Relaxed structures from a DFT study of C2H4 adsorbed on Si/Ti-terminated C54-TiSi2(131) (axes a < b < c)

They can include metastable forms and reference structures, such as a clean host or a free molecule. Learned potentials proposed many of the starting structures, and made any amorphous part.

A slab (C2H4Si48Ti24), relaxed in rev-vdW-DF2 with the first 36 atoms held:
78
Lattice="11.2998 0 0 -0.3276 9.7828 0 0 0 22.5" pbc="T T F"
Ti 2.534 0.134 6.02
Si -0.004 1.211 6
Si 8.731 2.317 6.04
Ti 6.192 3.394 6.02
Si 3.653 4.472 6
Si 1.088 5.578 6.04
Ti 9.849 6.655 6.02
Si 7.311 7.733 6
Si 4.746 8.839 6.04
Si 6.667 0.95 6.576
Si 4.103 2.057 6.615
Ti 1.564 3.134 6.596
Si 10.325 4.211 6.576
Si 7.76 5.317 6.615
Ti 5.221 6.395 6.596
Si 2.682 7.472 6.576
Si 0.117 8.578 6.615
Ti 8.879 9.656 6.596
Si 4.083 0.167 8.302
Si 1.518 1.274 8.342
Ti 10.279 2.351 8.322
Si 7.74 3.428 8.302
Si 5.175 4.535 8.342
Ti 2.636 5.612 8.322
Si 0.098 6.689 8.302
Si 8.832 7.796 8.342
Ti 6.294 8.873 8.322
Si 8.189 1.013 8.918
Ti 5.651 2.09 8.898
Si 3.112 3.168 8.878
Si 0.547 4.274 8.918
Ti 9.308 5.351 8.898
Si 6.769 6.428 8.878
Si 4.204 7.535 8.918
Ti 1.666 8.612 8.898
Si 10.427 9.69 8.878
Si 0.53 2.422 10.621
Si 4.16 5.643 10.632
Si 7.824 8.92 10.619
Si 5.608 0.244 10.668
Ti 3.051 1.306 10.658
Si 9.259 3.514 10.667
Ti 6.687 4.584 10.695
Si 1.594 6.789 10.682
Ti 10.351 7.857 10.686
Si 0.944 0.019 11.249
Ti 9.736 1.054 11.197
Si 7.238 2.129 11.16
Si 4.628 3.214 11.215
Si 10.843 5.413 11.163
Ti 5.745 7.558 11.212
Si 3.236 8.659 11.18
Si 8.24 6.537 11.281
Ti 2.077 4.348 11.396
Ti 7.126 0.288 12.89
Si 1.992 2.38 12.918
Ti 10.818 3.557 12.897
Si 8.348 4.555 12.893
Ti 3.131 6.811 12.898
Si 0.641 7.853 12.888
Si 4.648 1.326 12.954
Si 5.616 5.713 12.989
Si 9.272 9.014 12.961
Ti 6.273 3.217 13.392
Ti 9.819 6.549 13.417
Ti 2.223 9.775 13.438
Si 11.237 1.047 13.49
Si 8.772 2.111 13.509
Si 7.263 7.576 13.493
Si 4.754 8.641 13.482
Si 3.776 4.174 13.559
Si 0.966 5.522 13.628
H 2.902 6.749 14.976
C 2.23 5.841 15.104
C 3.112 4.618 15.326
H 2.548 3.772 15.751
H 3.964 4.835 15.995
H 1.628 6.151 15.978

A slab (C2H4Si48Ti24), relaxed in rev-vdW-DF2 with the first 36 atoms held:
78
Lattice="11.2998 0 0 -0.3276 9.7828 0 0 0 22.5" pbc="T T F"
Ti 2.534 0.134 6.02
Si -0.004 1.211 6
Si 8.731 2.317 6.04
Ti 6.192 3.394 6.02
Si 3.653 4.472 6
Si 1.088 5.578 6.04
Ti 9.849 6.655 6.02
Si 7.311 7.733 6
Si 4.746 8.839 6.04
Si 6.667 0.95 6.576
Si 4.103 2.057 6.615
Ti 1.564 3.134 6.596
Si 10.325 4.211 6.576
Si 7.76 5.317 6.615
Ti 5.221 6.395 6.596
Si 2.682 7.472 6.576
Si 0.117 8.578 6.615
Ti 8.879 9.656 6.596
Si 4.083 0.167 8.302
Si 1.518 1.274 8.342
Ti 10.279 2.351 8.322
Si 7.74 3.428 8.302
Si 5.175 4.535 8.342
Ti 2.636 5.612 8.322
Si 0.098 6.689 8.302
Si 8.832 7.796 8.342
Ti 6.294 8.873 8.322
Si 8.189 1.013 8.918
Ti 5.651 2.09 8.898
Si 3.112 3.168 8.878
Si 0.547 4.274 8.918
Ti 9.308 5.351 8.898
Si 6.769 6.428 8.878
Si 4.204 7.535 8.918
Ti 1.666 8.612 8.898
Si 10.427 9.69 8.878
Si 0.498 2.396 10.622
Si 4.171 5.646 10.614
Si 1.636 6.757 10.637
Si 7.811 8.919 10.597
Si 5.59 0.274 10.69
Ti 3.04 1.341 10.684
Si 9.249 3.519 10.694
Ti 6.699 4.587 10.67
Ti 10.344 7.857 10.724
Si 7.222 2.157 11.189
Ti 2.087 4.291 11.215
Si 10.881 5.408 11.175
Ti 5.734 7.572 11.214
Si 3.243 8.675 11.163
Si 0.937 0.018 11.328
Ti 9.729 1.025 11.305
Si 4.612 3.261 11.276
Si 8.248 6.515 11.27
Si 0.786 7.711 12.743
Ti 7.125 0.283 12.882
Si 4.667 1.293 12.93
Ti 10.782 3.6 12.9
Si 8.329 4.591 12.942
Ti 3.165 6.799 12.878
Si 2.031 2.505 13.034
Si 5.651 5.727 12.95
Si 9.197 8.939 13.024
Si 0.055 1.196 13.431
Ti 9.902 6.552 13.437
Ti 2.213 9.773 13.431
Si 8.668 2.186 13.523
Ti 6.2 3.275 13.458
Si 3.634 4.331 13.505
Si 7.221 7.581 13.483
Si 4.73 8.669 13.511
Si 1.157 5.337 13.575
C 10.056 8.77 14.829
C 0.228 0.02 14.962
H 0.879 9.25 15.074
H 10.398 7.764 15.209
H 9.22 9.047 15.492
H 0.146 0.616 15.886

A slab (C2H4Si48Ti24), relaxed in rev-vdW-DF2 with the first 36 atoms held:
78
Lattice="11.2998 0 0 -0.3276 9.7828 0 0 0 22.5" pbc="T T F"
Ti 2.534 0.134 6.02
Si -0.004 1.211 6
Si 8.731 2.317 6.04
Ti 6.192 3.394 6.02
Si 3.653 4.472 6
Si 1.088 5.578 6.04
Ti 9.849 6.655 6.02
Si 7.311 7.733 6
Si 4.746 8.839 6.04
Si 6.667 0.95 6.576
Si 4.103 2.057 6.615
Ti 1.564 3.134 6.596
Si 10.325 4.211 6.576
Si 7.76 5.317 6.615
Ti 5.221 6.395 6.596
Si 2.682 7.472 6.576
Si 0.117 8.578 6.615
Ti 8.879 9.656 6.596
Si 4.083 0.167 8.302
Si 1.518 1.274 8.342
Ti 10.279 2.351 8.322
Si 7.74 3.428 8.302
Si 5.175 4.535 8.342
Ti 2.636 5.612 8.322
Si 0.098 6.689 8.302
Si 8.832 7.796 8.342
Ti 6.294 8.873 8.322
Si 8.189 1.013 8.918
Ti 5.651 2.09 8.898
Si 3.112 3.168 8.878
Si 0.547 4.274 8.918
Ti 9.308 5.351 8.898
Si 6.769 6.428 8.878
Si 4.204 7.535 8.918
Ti 1.666 8.612 8.898
Si 10.427 9.69 8.878
Si 0.537 2.41 10.619
Si 9.245 3.507 10.649
Si 4.16 5.637 10.624
Si 7.827 8.921 10.623
Si 5.601 0.253 10.676
Ti 3.044 1.327 10.691
Ti 6.7 4.571 10.651
Si 1.6 6.791 10.688
Ti 10.359 7.855 10.708
Ti 9.736 1.057 11.208
Si 7.231 2.134 11.169
Si 4.639 3.225 11.214
Si 10.835 5.4 11.15
Ti 5.742 7.565 11.201
Si 3.235 8.662 11.179
Si 0.949 0.018 11.278
Si 8.238 6.528 11.265
Ti 2.065 4.348 11.396
Ti 7.129 0.291 12.888
Si 4.67 1.302 12.939
Ti 10.783 3.514 12.855
Si 8.338 4.534 12.867
Si 5.7 5.686 12.888
Ti 3.172 6.777 12.904
Si 2.023 2.426 13.007
Si 0.678 7.818 12.959
Si 9.281 9.021 12.976
Ti 6.246 3.232 13.413
Ti 9.782 6.544 13.407
Si 11.262 1.04 13.491
Si 8.757 2.106 13.53
Si 3.771 4.268 13.547
Si 7.258 7.591 13.477
Si 4.761 8.645 13.471
Ti 2.237 9.774 13.452
Si 0.887 5.474 13.626
H 3.489 6.464 14.957
C 3.22 5.367 15.085
C 1.734 5.255 15.366
H 1.458 4.279 15.795
H 3.887 5.096 15.926
H 1.369 6.04 16.05

A slab (C2H4Si48Ti24), relaxed in rev-vdW-DF2 with the first 36 atoms held:
78
Lattice="11.2998 0 0 -0.3276 9.7828 0 0 0 22.5" pbc="T T F"
Ti 2.534 0.134 6.02
Si -0.004 1.211 6
Si 8.731 2.317 6.04
Ti 6.192 3.394 6.02
Si 3.653 4.472 6
Si 1.088 5.578 6.04
Ti 9.849 6.655 6.02
Si 7.311 7.733 6
Si 4.746 8.839 6.04
Si 6.667 0.95 6.576
Si 4.103 2.057 6.615
Ti 1.564 3.134 6.596
Si 10.325 4.211 6.576
Si 7.76 5.317 6.615
Ti 5.221 6.395 6.596
Si 2.682 7.472 6.576
Si 0.117 8.578 6.615
Ti 8.879 9.656 6.596
Si 4.083 0.167 8.302
Si 1.518 1.274 8.342
Ti 10.279 2.351 8.322
Si 7.74 3.428 8.302
Si 5.175 4.535 8.342
Ti 2.636 5.612 8.322
Si 0.098 6.689 8.302
Si 8.832 7.796 8.342
Ti 6.294 8.873 8.322
Si 8.189 1.013 8.918
Ti 5.651 2.09 8.898
Si 3.112 3.168 8.878
Si 0.547 4.274 8.918
Ti 9.308 5.351 8.898
Si 6.769 6.428 8.878
Si 4.204 7.535 8.918
Ti 1.666 8.612 8.898
Si 10.427 9.69 8.878
Si 0.516 2.394 10.626
Ti 6.707 4.573 10.649
Si 4.181 5.657 10.625
Si 7.831 8.908 10.626
Si 5.592 0.261 10.681
Ti 3.042 1.331 10.679
Si 9.261 3.518 10.677
Si 1.616 6.781 10.689
Ti 10.37 7.849 10.668
Ti 9.735 1.048 11.194
Si 7.228 2.14 11.18
Ti 2.095 4.302 11.182
Si 10.891 5.399 11.188
Si 3.235 8.671 11.187
Si 4.615 3.26 11.259
Si 8.256 6.515 11.32
Ti 5.746 7.566 11.269
Si 0.623 9.781 11.277
Ti 7.128 0.286 12.879
Si 4.669 1.295 12.915
Ti 10.785 3.542 12.9
Si 8.313 4.524 12.875
Si 5.674 5.677 12.95
Ti 3.161 6.807 12.903
Si 0.69 7.809 12.908
Si 1.979 2.488 12.961
Si 9.295 9.047 12.972
Ti 2.536 0.012 13.447
Ti 6.208 3.254 13.447
Si -0.032 1.057 13.491
Si 8.752 2.087 13.529
Si 3.605 4.313 13.468
Si 1.126 5.359 13.491
Si 7.375 7.626 13.519
Si 4.707 8.692 13.538
Ti 9.824 6.528 13.571
C 8.094 6.981 15.361
H 7.269 6.311 15.639
C 9.436 6.38 15.631
H 7.974 7.972 15.827
H 9.445 5.401 16.117
H 10.175 7.074 16.062

A slab (C2H4Si48Ti24), relaxed in rev-vdW-DF2 with the first 36 atoms held:
78
Lattice="11.2998 0 0 -0.3276 9.7828 0 0 0 22.5" pbc="T T F"
Ti 2.534 0.134 6.02
Si -0.004 1.211 6
Si 8.731 2.317 6.04
Ti 6.192 3.394 6.02
Si 3.653 4.472 6
Si 1.088 5.578 6.04
Ti 9.849 6.655 6.02
Si 7.311 7.733 6
Si 4.746 8.839 6.04
Si 6.667 0.95 6.576
Si 4.103 2.057 6.615
Ti 1.564 3.134 6.596
Si 10.325 4.211 6.576
Si 7.76 5.317 6.615
Ti 5.221 6.395 6.596
Si 2.682 7.472 6.576
Si 0.117 8.578 6.615
Ti 8.879 9.656 6.596
Si 4.083 0.167 8.302
Si 1.518 1.274 8.342
Ti 10.279 2.351 8.322
Si 7.74 3.428 8.302
Si 5.175 4.535 8.342
Ti 2.636 5.612 8.322
Si 0.098 6.689 8.302
Si 8.832 7.796 8.342
Ti 6.294 8.873 8.322
Si 8.189 1.013 8.918
Ti 5.651 2.09 8.898
Si 3.112 3.168 8.878
Si 0.547 4.274 8.918
Ti 9.308 5.351 8.898
Si 6.769 6.428 8.878
Si 4.204 7.535 8.918
Ti 1.666 8.612 8.898
Si 10.427 9.69 8.878
Ti 3.059 1.316 10.633
Si 0.522 2.401 10.616
Si 4.173 5.637 10.621
Si 7.831 8.908 10.622
Si 5.604 0.261 10.681
Si 9.261 3.524 10.698
Ti 6.706 4.589 10.685
Si 1.603 6.783 10.675
Ti 10.357 7.852 10.678
Si 0.958 0.006 11.238
Ti 9.742 1.041 11.183
Si 7.244 2.134 11.175
Si 10.877 5.413 11.184
Ti 5.739 7.562 11.226
Si 3.243 8.681 11.166
Si 4.614 3.239 11.338
Ti 2.085 4.308 11.27
Si 8.263 6.521 11.291
Ti 7.146 0.287 12.893
Si 4.655 1.306 12.947
Si 2.063 2.396 12.891
Ti 10.84 3.547 12.906
Si 8.376 4.547 12.939
Ti 3.143 6.866 12.861
Si 0.682 7.83 12.898
Si 5.597 5.704 12.972
Si 9.286 9.005 12.952
Si 11.259 1.036 13.445
Ti 2.227 9.778 13.429
Si 8.791 2.105 13.5
Ti 6.253 3.223 13.523
Si 1.042 5.471 13.526
Ti 9.856 6.542 13.451
Si 7.265 7.552 13.493
Si 4.766 8.662 13.539
Si 3.503 4.45 13.635
C 5.287 3.148 15.387
C 3.912 3.795 15.424
H 6.093 3.909 15.614
H 3.133 3.079 15.724
H 5.418 2.303 16.076
H 3.852 4.665 16.102
